Relaxed structures from a DFT study of an O vacancy near the interface of amorphous SiO2 on amorphous InGaZnO4 (model 2)

They can include metastable forms and reference structures, such as a clean host or a free molecule. Learned potentials proposed many of the starting structures, and made any amorphous part.

A reaction's end (Ga20HIn20O149Si35Zn20, charge +1), relaxed in r2SCAN:
245
Lattice="11 0 0 0 11 0 0 0 26.7144" pbc="T T T"
In 8.273 5.677 0.037
H 0.664 6.362 0.033
In 0.103 9.389 0.084
O 3.469 9.048 0.151
Zn 9.034 1.23 0.264
O 7.047 1.362 0.286
O 7.263 3.874 0.54
Zn 10.744 3.593 0.608
O 6.655 6.898 0.756
O 9.786 10.644 1.045
O 6.997 9.499 1.074
Ga 2.65 10.591 1.142
Zn 2.68 7.644 1.332
Zn 6.217 0.235 1.639
O 3.875 6.236 1.68
O 9.547 2.525 1.798
Zn 2.385 2.569 1.774
O 1.45 9.23 1.75
O 4.307 0.002 1.855
O 1.052 4.081 1.993
O 9.072 5.566 2.021
O 1.659 0.871 2.177
In 8.711 9.148 2.414
Zn 10.561 0.825 2.488
Zn 10.395 7.093 2.531
In 7.824 3.4 2.618
In 5.64 6.632 2.599
O 3.571 3.404 2.948
O 1.312 6.896 2.861
In 2.713 5.278 3.174
O 6.527 1.884 3.265
O 7.329 7.585 3.521
O 8.864 10.903 3.547
O 6.662 5.001 3.603
Ga 4.471 10.219 3.55
In 10.99 3.698 3.742
Ga 1.522 8.609 3.651
O 3.426 8.715 3.663
O 6.294 10.221 3.741
Ga 8.385 5.969 3.841
Zn 4.758 2.388 4.029
O 0.118 1.719 4.219
Zn 1.867 0.885 4.324
O 9.06 4.1 4.341
O 4.342 6.24 4.408
O 3.803 0.631 4.529
Ga 7.292 0.656 4.518
O 9.93 6.755 4.508
O 0.855 10.061 4.604
O 1.479 4.677 5.047
Zn 10.036 0.176 5.14
Zn 6.808 8.664 5.119
Ga 5.642 5.13 5.326
Ga 3.62 7.701 5.444
O 1.692 7.794 5.518
O 4.502 3.626 5.612
O 8.586 1.411 5.665
O 4.932 9.025 5.898
Ga 2.688 3.646 6.127
O 6.529 6.722 6.136
O 8.21 9.603 6.088
O 6.137 0.97 6.216
In 0.152 6.358 6.173
O 2.267 1.833 6.257
In 8.993 3.3 6.435
O 6.983 4.227 6.376
In 4.258 0.076 6.537
Ga 1.012 9.511 6.463
O 10.916 0.009 6.91
O 3.876 6.697 7.021
O 9.459 5.329 7.106
Zn 7.836 0.434 7.325
Zn 6.101 2.707 7.268
Ga 7.648 5.81 7.317
O 2.621 9.894 7.254
Ga 0.821 1.515 7.423
O 10.841 3.065 7.439
O 10.793 8.347 7.432
Zn 5.471 7.762 7.48
Ga 8.962 8.858 7.562
O 2.724 4.138 7.89
O 7.986 2.303 8.137
O 0.99 6.112 8.194
O 8.124 7.418 8.339
Ga 2.897 5.98 8.372
O 4.36 0.637 8.578
Zn 0.035 4.478 8.772
O 8.317 10.144 8.78
Zn 3.285 2.528 8.856
O 5.335 3.078 8.99
O 5.351 8.783 9.018
O 1.619 1.442 9.078
O 7.131 5.244 9.056
Ga 0.593 7.842 9.227
In 3.458 9.733 9.176
O 2.508 7.755 9.538
Ga 8.548 2.714 9.822
O 4.116 5.775 9.796
Ga 8.654 6.182 9.8
Ga 5.595 4.655 9.915
O 0.452 9.599 10.021
Zn 9.768 10.58 10.031
O 9.912 1.517 10.152
O 9.433 4.397 10.16
O 10.257 7.093 10.222
In 6.958 8.948 10.296
In 5.217 1.355 10.427
Ga 0.645 1.987 10.517
O 3.624 2.65 10.833
O 0.983 3.828 10.783
O 7.296 2.159 11.094
Ga 3.649 7.091 11.126
O 3.435 10.611 11.056
O 7.819 7.126 11.164
O 6.036 10.634 11.3
O 8.667 9.74 11.517
Ga 2.678 3.927 11.646
O 5.854 4.743 11.743
In 1.514 10.119 11.741
O 5.257 7.88 11.845
Zn 10.511 4.673 11.917
O 0.867 1.111 12.098
O 2.937 5.691 12.226
In 9.604 7.951 12.238
O 2.661 8.274 12.266
In 7.573 0.398 12.444
Zn 6.889 3.4 12.665
O 10.734 6.309 12.829
In 6.639 6.418 12.762
In 4.349 9.658 12.753
Zn 1.421 7.047 13.16
O 0.264 9.063 13.294
O 2.533 3.423 13.413
O 6.149 1.848 13.479
O 8.051 4.745 13.515
O 10.309 3.474 13.599
O 8.964 0.742 13.823
O 8.119 7.579 13.819
O 2.408 10.488 13.794
In 0.908 2.1 13.898
O 5.588 10.482 14.173
In 3.424 5.07 14.256
O 5.239 6.212 14.402
Si 1.104 9.851 14.48
Si 9.145 4.113 14.566
Si 5.587 0.997 14.751
O 0.137 0.071 14.987
O 2.13 6.502 15.058
Si 9.493 10.994 15.121
O 4.127 1.536 15.217
Si 8.133 8.114 15.346
O 8.918 9.511 15.304
O 8.273 3.044 15.422
O 3.993 8.234 15.599
O 1.611 2.465 15.74
O 9.834 5.035 15.734
Si 5.264 7.231 15.7
O 6.57 8.136 15.8
O 1.402 8.912 15.754
O 6.575 1.161 16.042
Si 2.488 7.759 16.036
Si 3.138 2.402 16.136
O 3.839 3.981 16.159
O 9.167 0.795 16.476
Si 7.966 1.868 16.481
O 8.861 7.261 16.492
O 5.049 6.221 16.951
Si 9.389 5.858 17.063
Si 4.639 4.733 17.417
O 2.524 7.476 17.613
O 3.166 1.918 17.665
O 5.927 3.886 17.799
O 8.227 5.09 17.887
O 7.98 2.431 17.994
O 10.542 6.188 18.155
O 0.758 0.752 18.455
Si 7.398 3.846 18.481
O 3.676 4.784 18.687
Si 2.041 1.738 18.802
Si 2.586 7.883 19.176
O 1.429 3.156 19.275
O 9.898 9.744 19.335
O 2.983 9.429 19.419
Si 10.884 0.027 19.624
Si 10.864 6.524 19.714
O 1.157 7.483 19.793
O 2.929 1.05 19.977
O 3.685 7.026 19.982
O 7.351 3.891 20.089
Si 3.813 5.437 20.171
O 9.943 1.102 20.419
O 0.112 5.108 20.484
O 9.73 7.393 20.499
Si 2.602 10.565 20.519
Si 1.266 3.981 20.654
Si 9.343 8.954 20.685
O 1.005 10.495 20.685
O 5.238 5.212 20.836
O 2.64 4.756 21.043
O 7.763 8.986 21.092
Si 6.544 4.456 21.37
O 0.991 2.875 21.806
Si 9.424 0.558 21.863
O 9.878 9.953 21.917
O 3.301 10.386 21.937
O 7.806 0.477 22.01
O 7.444 5.503 22.186
O 6.051 3.24 22.309
Si 7.315 9.941 22.352
O 5.733 9.739 22.463
O 10.059 1.515 23
Si 4.465 10.554 23.018
Si 0.48 2.272 23.197
O 4.962 1.06 23.277
O 9.709 5.003 23.391
Si 8.317 5.849 23.492
O 8.876 7.376 23.467
Si 5.441 2.55 23.609
O 7.936 9.696 23.854
O 1.415 1.233 24.042
O 4.084 3.281 24.18
O 1.116 5.969 24.209
O 0.505 3.48 24.271
O 3.896 9.945 24.398
Si 10.875 4.933 24.474
Si 8.934 8.604 24.51
O 6.553 2.642 24.801
O 3.377 7.372 24.846
O 7.554 5.525 24.853
O 10.406 9.071 24.932
Si 2.287 6.286 25.27
Si 4.1 8.733 25.427
O 5.694 8.515 25.58
Si 1.249 1.348 25.663
Si 3.59 3.447 25.702
O 2.954 4.926 25.843
O 8.27 8.091 25.948
O 10.364 5.084 26.045
O 10.825 1.88 26.231
O 2.427 2.399 26.251
O 1.606 10.893 26.282
Si 6.422 2.76 26.415
O 1.408 6.967 26.541
O 4.83 3.074 26.694
Si 6.825 8.32 26.701

A reaction's end (Ga20HIn20O149Si35Zn20, charge +1), relaxed in r2SCAN:
245
Lattice="11 0 0 0 11 0 0 0 26.7144" pbc="T T T"
O 4.705 3.081 0.005
O 1.223 6.963 0.085
In 0.023 9.141 0.136
Zn 8.921 1.101 0.229
O 6.916 1.335 0.202
O 3.53 9.066 0.213
Zn 10.632 3.366 0.544
O 7.178 3.846 0.588
O 6.69 6.823 0.72
O 6.844 9.415 0.917
O 9.704 10.542 1.017
Zn 5.889 0.064 1.135
Ga 2.532 10.544 1.166
Zn 2.733 7.617 1.341
Zn 0.122 6.074 1.629
H 9.842 8.074 1.558
O 9.427 2.381 1.736
Zn 2.284 2.595 1.687
O 3.993 6.245 1.718
O 1.407 9.17 1.818
O 4.191 0.039 1.875
O 0.875 4.118 1.9
O 9.212 5.579 1.902
O 1.565 0.883 2.136
In 8.498 9.28 2.345
Zn 10.505 0.794 2.49
In 5.773 6.689 2.599
In 7.895 3.442 2.675
O 1.432 6.773 2.907
O 3.382 3.341 3.002
In 2.927 5.323 3.301
O 6.547 2.041 3.387
O 7.513 7.695 3.421
O 8.906 10.908 3.549
O 6.868 5.136 3.593
Ga 4.524 10.217 3.551
Ga 8.697 6.11 3.706
Ga 1.484 8.51 3.672
O 3.439 8.732 3.676
O 6.356 10.224 3.698
In 0.189 3.673 3.846
Zn 4.74 2.41 3.991
O 0.161 1.692 4.243
Zn 1.888 0.821 4.262
O 9.243 4.182 4.298
O 4.514 6.323 4.417
O 3.825 0.633 4.503
Ga 7.296 0.718 4.481
O 10.021 6.955 4.599
O 0.857 10.021 4.598
O 1.608 4.701 5.082
Zn 6.914 8.701 5.122
Zn 10.04 0.124 5.178
Ga 5.81 5.18 5.292
O 4.584 3.715 5.528
O 1.767 7.794 5.53
Ga 3.696 7.775 5.45
O 8.623 1.44 5.627
O 5.022 9.081 5.879
Ga 2.81 3.663 6.15
O 6.648 6.786 6.121
O 8.318 9.649 6.084
O 6.178 0.994 6.218
In 0.196 6.404 6.192
O 2.392 1.847 6.285
In 9.072 3.318 6.397
O 7.078 4.26 6.366
In 4.281 0.143 6.533
Ga 1.073 9.524 6.46
O 10.993 0.033 6.912
O 3.949 6.75 7.015
O 9.541 5.324 7.155
O 2.692 9.897 7.238
Zn 7.882 0.457 7.309
Zn 6.192 2.736 7.264
Ga 7.741 5.849 7.312
Ga 0.905 1.537 7.408
O 10.935 3.091 7.378
Zn 5.555 7.796 7.463
O 10.866 8.376 7.456
Ga 9.039 8.89 7.573
O 2.84 4.172 7.896
O 8.063 2.328 8.116
O 1.056 6.126 8.193
O 8.204 7.447 8.345
Ga 2.966 6.018 8.362
O 4.41 0.655 8.586
Zn 0.033 4.513 8.727
O 8.365 10.173 8.775
Zn 3.343 2.55 8.867
O 5.409 3.095 8.98
O 7.181 5.283 9.04
O 5.417 8.8 9.009
O 1.674 1.472 9.077
Ga 0.649 7.855 9.24
In 3.525 9.744 9.171
O 2.563 7.778 9.538
Ga 8.592 2.723 9.818
O 4.178 5.806 9.791
Ga 8.706 6.195 9.808
Ga 5.649 4.679 9.902
O 0.489 9.61 10.029
Zn 9.81 10.596 10.04
O 9.961 1.532 10.136
O 9.476 4.406 10.157
O 10.316 7.092 10.233
In 7.012 8.959 10.296
In 5.278 1.373 10.423
Ga 0.689 2.004 10.512
O 3.697 2.68 10.834
O 1.028 3.836 10.797
O 7.345 2.162 11.093
Ga 3.695 7.098 11.131
O 3.472 10.616 11.053
O 7.867 7.136 11.17
O 6.075 10.642 11.292
O 8.708 9.748 11.519
Ga 2.72 3.931 11.65
O 5.912 4.757 11.728
In 1.554 10.128 11.741
O 5.302 7.891 11.843
Zn 10.561 4.681 11.918
O 0.9 1.118 12.091
O 2.983 5.695 12.226
In 9.645 7.957 12.25
O 2.7 8.277 12.269
In 7.598 0.395 12.456
Zn 6.917 3.404 12.663
In 4.385 9.662 12.745
O 10.77 6.312 12.844
In 6.678 6.426 12.767
Zn 1.458 7.054 13.163
O 0.298 9.069 13.291
O 2.565 3.425 13.415
O 6.167 1.855 13.476
O 8.069 4.747 13.53
O 10.328 3.475 13.599
O 8.984 0.716 13.84
O 8.154 7.583 13.828
O 2.438 10.495 13.793
In 0.93 2.106 13.89
O 5.623 10.485 14.16
In 3.452 5.074 14.26
O 5.263 6.224 14.398
Si 1.135 9.856 14.48
Si 9.162 4.104 14.573
Si 5.606 0.998 14.745
O 0.166 0.072 14.99
O 2.158 6.504 15.066
Si 9.523 10.976 15.137
O 4.145 1.524 15.221
O 8.971 9.486 15.336
O 8.291 3.023 15.416
Si 8.157 8.104 15.36
O 4.015 8.236 15.62
O 1.626 2.463 15.733
Si 5.287 7.233 15.704
O 9.839 5.012 15.758
O 6.589 8.146 15.797
O 1.427 8.915 15.752
O 6.593 1.146 16.035
Si 2.508 7.761 16.047
Si 3.152 2.395 16.133
O 3.861 3.971 16.148
O 9.188 0.782 16.487
Si 7.983 1.851 16.478
O 8.845 7.227 16.512
O 5.076 6.21 16.946
Si 9.38 5.827 17.087
Si 4.642 4.729 17.414
O 2.524 7.488 17.626
O 3.16 1.915 17.665
O 5.913 3.87 17.826
O 8.224 5.057 17.922
O 7.976 2.407 17.992
O 10.538 6.16 18.17
O 0.744 0.741 18.441
Si 7.386 3.808 18.501
O 3.637 4.798 18.651
Si 2.023 1.732 18.791
Si 2.566 7.885 19.193
O 1.399 3.147 19.262
O 9.876 9.733 19.316
O 2.97 9.425 19.454
Si 10.859 0.019 19.606
Si 10.848 6.512 19.727
O 1.131 7.485 19.797
O 2.904 1.049 19.975
O 3.654 7.015 19.999
O 7.322 3.8 20.111
Si 3.786 5.423 20.146
O 9.912 1.091 20.398
O 0.105 5.101 20.507
O 9.697 7.384 20.487
Si 2.571 10.572 20.535
Si 1.251 3.958 20.652
Si 9.307 8.947 20.662
O 0.973 10.497 20.68
O 5.23 5.192 20.762
O 2.635 4.722 21.029
O 7.72 8.995 21.056
Si 6.488 4.407 21.356
Si 9.402 0.548 21.845
O 0.991 2.836 21.794
O 9.842 9.939 21.898
O 7.784 0.481 22.002
O 3.244 10.423 21.97
O 7.398 5.46 22.15
O 5.91 3.235 22.312
Si 7.274 9.948 22.321
O 5.687 9.801 22.445
O 10.047 1.494 22.983
Si 4.408 10.558 23.055
Si 0.477 2.232 23.186
O 4.863 1.067 23.401
O 9.624 4.909 23.392
O 8.87 7.327 23.41
Si 8.267 5.814 23.453
Si 5.311 2.589 23.643
O 7.894 9.649 23.811
O 1.394 1.169 24.027
O 3.951 3.326 24.213
O 0.511 3.448 24.249
O 0.91 5.992 24.382
Si 8.917 8.565 24.448
O 3.853 9.867 24.404
Si 10.77 4.843 24.501
O 6.435 2.741 24.817
O 7.46 5.537 24.8
O 10.36 9.052 24.928
O 3.139 7.335 24.986
Si 3.993 8.649 25.441
Si 2.017 6.299 25.519
O 5.582 8.303 25.491
Si 1.179 1.21 25.645
Si 3.439 3.454 25.735
O 8.216 8.038 25.861
O 10.175 4.843 26.039
O 2.738 4.889 25.978
O 10.728 1.729 26.151
O 2.328 2.316 26.26
O 1.524 10.764 26.285
Si 6.305 2.788 26.433
Si 6.758 8.19 26.566
In 8.231 5.575 26.679

A reaction's end (Ga20HIn20O149Si35Zn20, charge +1), relaxed in r2SCAN:
245
Lattice="11 0 0 0 11 0 0 0 26.7144" pbc="T T T"
O 4.787 3.196 0.02
O 3.568 9.104 0.178
Zn 9.071 1.192 0.28
O 7.029 1.393 0.343
O 7.251 3.899 0.519
Zn 10.763 3.616 0.578
O 6.809 6.844 0.776
O 7.084 9.461 1.012
O 9.92 10.591 0.971
Ga 2.69 10.61 1.142
Zn 2.645 7.636 1.25
Zn 6.229 0.14 1.575
Zn 2.392 2.621 1.743
O 3.902 6.292 1.695
O 9.542 2.557 1.776
H 8.303 6.431 1.837
O 1.518 9.27 1.794
O 4.337 0.057 1.876
O 1.024 4.115 2.004
O 8.956 5.727 2.028
O 1.706 0.911 2.176
Zn 10.642 0.828 2.43
In 8.841 9.202 2.36
In 7.826 3.417 2.619
In 5.652 6.651 2.628
Zn 10.451 7.167 2.64
O 1.342 6.922 2.921
O 3.539 3.428 2.984
In 2.723 5.317 3.178
O 6.538 1.948 3.32
O 7.348 7.569 3.53
O 8.902 10.96 3.487
O 6.678 5.004 3.632
Ga 1.614 8.651 3.645
Ga 4.512 10.256 3.553
O 3.506 8.737 3.722
O 6.34 10.249 3.707
In 0.037 3.68 3.776
Zn 4.761 2.411 4.029
Ga 8.351 5.977 4.078
O 0.142 1.703 4.205
Zn 1.905 0.898 4.325
O 9.089 4.124 4.321
O 4.361 6.236 4.429
Ga 7.334 0.693 4.491
O 3.844 0.646 4.554
O 9.942 6.76 4.572
O 0.905 10.069 4.617
Zn 10.073 0.154 5.115
O 1.49 4.689 5.079
Zn 6.864 8.713 5.083
Ga 5.645 5.117 5.352
Ga 3.675 7.712 5.471
O 4.517 3.619 5.637
O 1.75 7.801 5.55
O 8.638 1.407 5.657
O 5.02 9.017 5.925
Ga 2.704 3.645 6.142
O 6.617 6.692 6.099
O 8.296 9.594 6.058
O 6.197 0.951 6.223
In 0.214 6.353 6.198
O 2.275 1.839 6.25
O 7.013 4.204 6.38
In 4.322 0.058 6.545
In 9.033 3.284 6.452
Ga 1.059 9.505 6.469
O 10.945 10.995 6.91
O 3.963 6.68 7.034
O 9.492 5.312 7.093
Zn 7.893 0.419 7.313
Zn 6.142 2.682 7.277
Ga 7.686 5.78 7.33
O 2.675 9.887 7.253
Ga 0.847 1.499 7.425
O 10.838 8.334 7.441
O 10.876 3.054 7.46
Zn 5.569 7.753 7.47
Ga 9.008 8.839 7.551
O 2.751 4.135 7.907
O 8.025 2.287 8.143
O 1.037 6.102 8.211
O 8.156 7.404 8.332
Ga 2.951 5.98 8.376
O 4.403 0.629 8.581
Zn 0.119 4.449 8.806
O 8.357 10.124 8.764
Zn 3.322 2.515 8.855
O 5.37 3.066 8.994
O 5.4 8.766 9.013
O 1.657 1.427 9.077
O 7.168 5.229 9.065
Ga 0.633 7.832 9.232
In 3.511 9.716 9.175
O 2.552 7.746 9.537
Ga 8.586 2.7 9.828
O 4.153 5.758 9.807
Ga 8.695 6.167 9.803
Ga 5.63 4.639 9.923
O 0.487 9.589 10.016
Zn 9.799 10.562 10.023
O 9.947 1.499 10.151
O 9.468 4.384 10.168
O 10.291 7.085 10.223
In 6.998 8.932 10.294
In 5.252 1.346 10.433
Ga 0.681 1.966 10.515
O 3.654 2.636 10.834
O 1.013 3.813 10.774
O 7.331 2.146 11.098
Ga 3.68 7.075 11.131
O 3.467 10.594 11.053
O 7.851 7.108 11.163
O 6.067 10.618 11.289
O 8.698 9.724 11.508
Ga 2.708 3.913 11.644
O 5.884 4.725 11.749
In 1.546 10.106 11.735
O 5.287 7.865 11.841
Zn 10.536 4.653 11.926
O 0.897 1.096 12.097
O 2.959 5.676 12.225
In 9.632 7.935 12.241
O 2.687 8.257 12.266
In 7.595 0.378 12.441
Zn 6.916 3.381 12.674
In 4.373 9.635 12.749
O 10.761 6.292 12.832
In 6.667 6.401 12.761
Zn 1.445 7.035 13.165
O 0.29 9.05 13.283
O 2.549 3.411 13.41
O 6.157 1.829 13.469
O 8.074 4.727 13.524
O 10.332 3.453 13.6
O 8.977 0.696 13.828
O 8.144 7.562 13.815
O 2.434 10.474 13.787
In 0.932 2.082 13.899
O 5.605 10.462 14.161
In 3.44 5.059 14.256
O 5.255 6.207 14.389
Si 1.128 9.838 14.47
Si 9.166 4.087 14.571
Si 5.599 0.975 14.741
O 0.163 0.058 14.976
O 2.15 6.49 15.069
Si 9.52 10.954 15.122
O 4.144 1.513 15.223
Si 8.149 8.086 15.346
O 8.976 9.46 15.317
O 8.295 3.003 15.408
O 4.007 8.23 15.586
O 1.63 2.446 15.74
Si 5.279 7.229 15.685
O 1.415 8.9 15.744
O 9.847 4.998 15.751
O 6.58 8.143 15.776
O 6.595 1.12 16.023
Si 2.506 7.755 16.039
Si 3.156 2.387 16.139
O 3.855 3.967 16.141
O 9.188 0.754 16.473
Si 7.985 1.823 16.463
O 8.824 7.203 16.499
O 5.068 6.215 16.934
Si 9.392 5.82 17.08
Si 4.654 4.726 17.396
O 2.548 7.51 17.62
O 3.18 1.921 17.674
O 5.939 3.869 17.762
O 8.259 5.03 17.926
O 7.981 2.377 17.974
O 10.549 6.193 18.151
O 0.761 0.766 18.442
Si 7.396 3.784 18.47
O 3.674 4.79 18.652
Si 2.043 1.748 18.803
Si 2.594 7.905 19.188
O 1.423 3.169 19.262
O 9.879 9.775 19.314
O 3.002 9.441 19.467
Si 10.877 0.046 19.607
Si 10.864 6.545 19.709
O 1.155 7.506 19.784
O 2.915 1.062 19.992
O 3.686 7.027 19.977
O 7.299 3.752 20.072
Si 3.812 5.437 20.139
O 9.954 1.127 20.416
O 0.117 5.131 20.484
O 9.721 7.423 20.473
Si 2.583 10.582 20.549
Si 1.266 3.993 20.643
Si 9.325 8.983 20.662
O 0.985 10.495 20.668
O 5.248 5.199 20.766
O 2.648 4.758 21.02
O 7.739 9.039 21.049
Si 6.548 4.454 21.315
O 1.001 2.886 21.794
Si 9.446 0.581 21.864
O 7.536 5.565 21.928
O 9.862 9.966 21.906
O 7.829 0.528 22.017
O 3.22 10.434 22.003
Si 7.287 10.001 22.304
O 6.059 3.356 22.389
O 5.696 9.905 22.357
O 10.095 1.521 23.005
Si 4.436 10.645 23.024
Si 0.504 2.303 23.199
O 4.84 1.186 23.278
O 9.684 5.006 23.325
Si 8.32 5.898 23.287
O 8.926 7.405 23.362
Si 5.374 2.653 23.648
O 7.844 9.662 23.81
O 1.453 1.286 24.054
O 4.059 3.448 24.235
O 0.515 3.533 24.245
O 0.991 6.064 24.291
Si 8.93 8.626 24.424
O 4.014 9.976 24.426
Si 10.817 4.956 24.452
O 7.383 5.559 24.541
O 6.483 2.635 24.849
O 3.32 7.42 24.845
O 10.343 9.207 24.86
Si 2.119 6.465 25.39
Si 4.121 8.725 25.432
O 5.703 8.386 25.599
Si 1.279 1.375 25.675
Si 3.528 3.61 25.75
O 8.293 7.997 25.847
O 2.808 5.05 25.934
O 10.157 4.968 25.974
O 10.847 1.895 26.233
O 2.417 2.475 26.272
O 1.666 10.919 26.273
In 8.163 5.575 26.388
Si 6.358 2.768 26.457
O 1.318 7.282 26.549
Si 6.888 8.263 26.663
In 0.257 9.259 26.677

A reaction's end (Ga20HIn20O149Si35Zn20, charge +1), relaxed in r2SCAN:
245
Lattice="11 0 0 0 11 0 0 0 26.7144" pbc="T T T"
O 1.342 6.868 0.043
O 6.89 1.257 0.136
In 10.921 8.999 0.142
O 3.529 9.035 0.156
Zn 8.903 0.985 0.259
Zn 10.585 3.31 0.538
O 7.152 3.784 0.571
O 6.711 6.799 0.726
Zn 5.66 0.01 0.803
O 6.655 9.377 0.89
H 10.115 7.628 1.146
O 9.57 10.366 1.113
Ga 2.451 10.505 1.136
Zn 2.737 7.586 1.3
Zn 0.088 6.123 1.567
O 9.386 2.308 1.722
Zn 2.212 2.59 1.671
O 4.008 6.235 1.725
O 4.118 0.038 1.812
O 1.396 9.121 1.808
O 0.816 4.11 1.872
O 9.129 5.444 1.953
O 1.499 0.862 2.111
Zn 10.479 0.779 2.524
In 8.135 9.514 2.457
In 5.776 6.698 2.606
In 7.922 3.472 2.674
O 1.421 6.751 2.91
O 3.318 3.338 2.988
In 2.928 5.335 3.312
O 7.514 7.741 3.41
O 6.551 2.131 3.458
Ga 4.527 10.251 3.488
O 8.879 0.036 3.611
O 6.874 5.176 3.634
Ga 8.687 6.108 3.725
Ga 1.494 8.502 3.656
O 3.457 8.76 3.675
O 6.367 10.27 3.704
In 0.193 3.697 3.844
Zn 4.717 2.456 3.962
Zn 1.889 0.812 4.228
O 0.184 1.716 4.267
O 9.251 4.168 4.344
O 4.515 6.35 4.424
O 3.832 0.654 4.464
Ga 7.278 0.817 4.557
O 10.004 6.955 4.615
O 0.86 10.024 4.583
O 1.602 4.714 5.103
Zn 10.047 0.173 5.212
Zn 6.907 8.7 5.191
Ga 5.805 5.201 5.31
Ga 3.704 7.805 5.45
O 4.565 3.75 5.504
O 1.773 7.804 5.522
O 8.633 1.469 5.715
O 5.031 9.105 5.897
O 6.65 6.811 6.14
O 8.328 9.661 6.094
O 6.175 1.018 6.24
Ga 2.81 3.678 6.162
In 0.202 6.409 6.199
O 2.433 1.852 6.314
In 9.091 3.355 6.437
O 7.067 4.285 6.395
Ga 1.081 9.53 6.445
In 4.26 0.182 6.518
O 0.017 0.044 6.919
O 3.951 6.769 7.015
O 9.543 5.35 7.185
O 2.699 9.907 7.229
Zn 6.212 2.756 7.3
Ga 7.741 5.871 7.334
Zn 7.899 0.486 7.359
Ga 0.926 1.548 7.419
O 10.961 3.107 7.408
Zn 5.542 7.814 7.487
O 10.876 8.389 7.457
Ga 9.051 8.904 7.582
O 2.851 4.189 7.909
O 8.067 2.362 8.155
O 1.067 6.142 8.202
Ga 2.976 6.037 8.368
O 8.208 7.471 8.365
O 4.421 0.669 8.585
Zn 0.079 4.518 8.769
O 8.382 10.189 8.789
Zn 3.354 2.562 8.875
O 5.412 3.109 9.004
O 5.421 8.814 9.033
O 1.689 1.473 9.091
O 7.189 5.303 9.062
Ga 0.66 7.874 9.244
In 3.53 9.767 9.167
O 2.575 7.798 9.54
O 4.19 5.825 9.795
Ga 8.723 6.21 9.821
Ga 8.604 2.744 9.853
Ga 5.658 4.695 9.92
O 0.503 9.628 10.037
Zn 9.823 10.61 10.059
O 9.97 1.546 10.157
O 9.487 4.424 10.182
O 10.331 7.111 10.242
In 7.023 8.965 10.311
In 5.275 1.377 10.439
Ga 0.703 2.012 10.521
O 3.694 2.684 10.847
O 1.037 3.851 10.791
O 7.35 2.174 11.115
Ga 3.709 7.115 11.134
O 3.489 10.633 11.057
O 7.882 7.145 11.187
O 6.088 10.652 11.306
O 8.719 9.758 11.531
Ga 2.728 3.948 11.655
O 5.908 4.77 11.748
In 1.571 10.14 11.75
Zn 10.568 4.693 11.933
O 5.317 7.901 11.855
O 0.915 1.129 12.1
O 2.994 5.711 12.229
In 9.657 7.968 12.263
O 2.716 8.292 12.273
In 7.611 0.409 12.467
Zn 6.911 3.413 12.68
In 6.689 6.436 12.78
In 4.401 9.674 12.751
O 10.785 6.323 12.853
Zn 1.473 7.068 13.169
O 0.314 9.078 13.302
O 2.564 3.445 13.42
O 6.173 1.858 13.49
O 8.073 4.755 13.534
O 10.331 3.479 13.599
O 9.002 0.726 13.847
O 8.167 7.592 13.842
O 2.452 10.505 13.801
In 0.937 2.117 13.898
O 5.631 10.487 14.177
In 3.465 5.086 14.264
O 5.276 6.233 14.413
Si 1.15 9.866 14.491
Si 9.165 4.107 14.574
Si 5.613 1 14.759
O 0.179 0.08 15.002
O 2.173 6.518 15.069
Si 9.536 10.987 15.147
O 4.149 1.528 15.228
O 8.978 9.499 15.345
O 8.292 3.026 15.414
Si 8.175 8.111 15.374
O 4.032 8.243 15.643
O 1.633 2.476 15.738
Si 5.301 7.236 15.723
O 9.845 5.011 15.757
O 6.609 8.141 15.822
O 1.446 8.927 15.764
O 6.599 1.152 16.049
Si 3.158 2.404 16.138
Si 2.522 7.769 16.059
O 3.872 3.975 16.151
O 9.197 0.794 16.495
Si 7.99 1.859 16.485
O 8.884 7.24 16.518
O 5.085 6.21 16.962
Si 9.392 5.828 17.086
Si 4.643 4.73 17.425
O 2.529 7.481 17.635
O 3.164 1.922 17.669
O 5.91 3.87 17.85
O 8.215 5.074 17.908
O 7.987 2.424 17.994
O 10.555 6.129 18.171
O 0.749 0.725 18.416
Si 7.393 3.823 18.505
O 3.624 4.794 18.652
Si 2.019 1.721 18.785
Si 2.567 7.869 19.205
O 1.385 3.126 19.271
O 9.881 9.705 19.275
O 2.97 9.408 19.467
Si 10.851 0 19.571
Si 10.853 6.488 19.728
O 1.13 7.467 19.804
O 2.898 1.034 19.967
O 3.647 6.997 20.016
O 7.35 3.823 20.115
Si 3.778 5.403 20.153
O 9.89 1.071 20.347
O 0.104 5.083 20.518
O 9.692 7.36 20.468
Si 2.553 10.564 20.531
Si 9.298 8.923 20.618
Si 1.244 3.934 20.664
O 0.955 10.489 20.66
O 5.227 5.17 20.756
O 2.633 4.691 21.036
O 7.706 8.96 20.986
Si 6.49 4.398 21.358
Si 9.358 0.527 21.787
O 0.971 2.818 21.808
O 7.737 0.45 21.911
O 9.81 9.923 21.854
O 3.205 10.434 21.978
O 7.369 5.454 22.182
Si 7.238 9.915 22.24
O 5.911 3.2 22.28
O 5.65 9.733 22.339
O 9.983 1.475 22.933
Si 4.415 10.51 23.015
Si 0.419 2.188 23.176
O 4.947 0.99 23.377
O 9.605 4.913 23.407
O 8.852 7.337 23.413
Si 8.253 5.824 23.472
Si 5.331 2.531 23.607
O 7.835 9.648 23.744
O 1.314 1.102 24.012
O 3.935 3.199 24.169
O 0.43 3.376 24.269
O 0.932 5.905 24.364
Si 8.874 8.601 24.422
O 3.877 9.825 24.373
Si 10.752 4.805 24.509
O 6.446 2.736 24.782
O 7.455 5.559 24.828
O 3.162 7.267 24.896
O 10.301 9.129 24.904
O 5.563 8.205 25.44
Si 3.983 8.584 25.388
Si 2.076 6.21 25.468
Si 1.113 1.128 25.63
Si 3.426 3.336 25.691
O 8.18 8.107 25.848
O 2.796 4.799 25.916
O 10.165 4.818 26.053
O 10.668 1.639 26.17
O 2.28 2.237 26.23
O 1.448 10.682 26.269
Si 6.302 2.731 26.396
Si 6.72 8.143 26.537
O 4.688 2.947 26.677
In 8.223 5.523 26.702
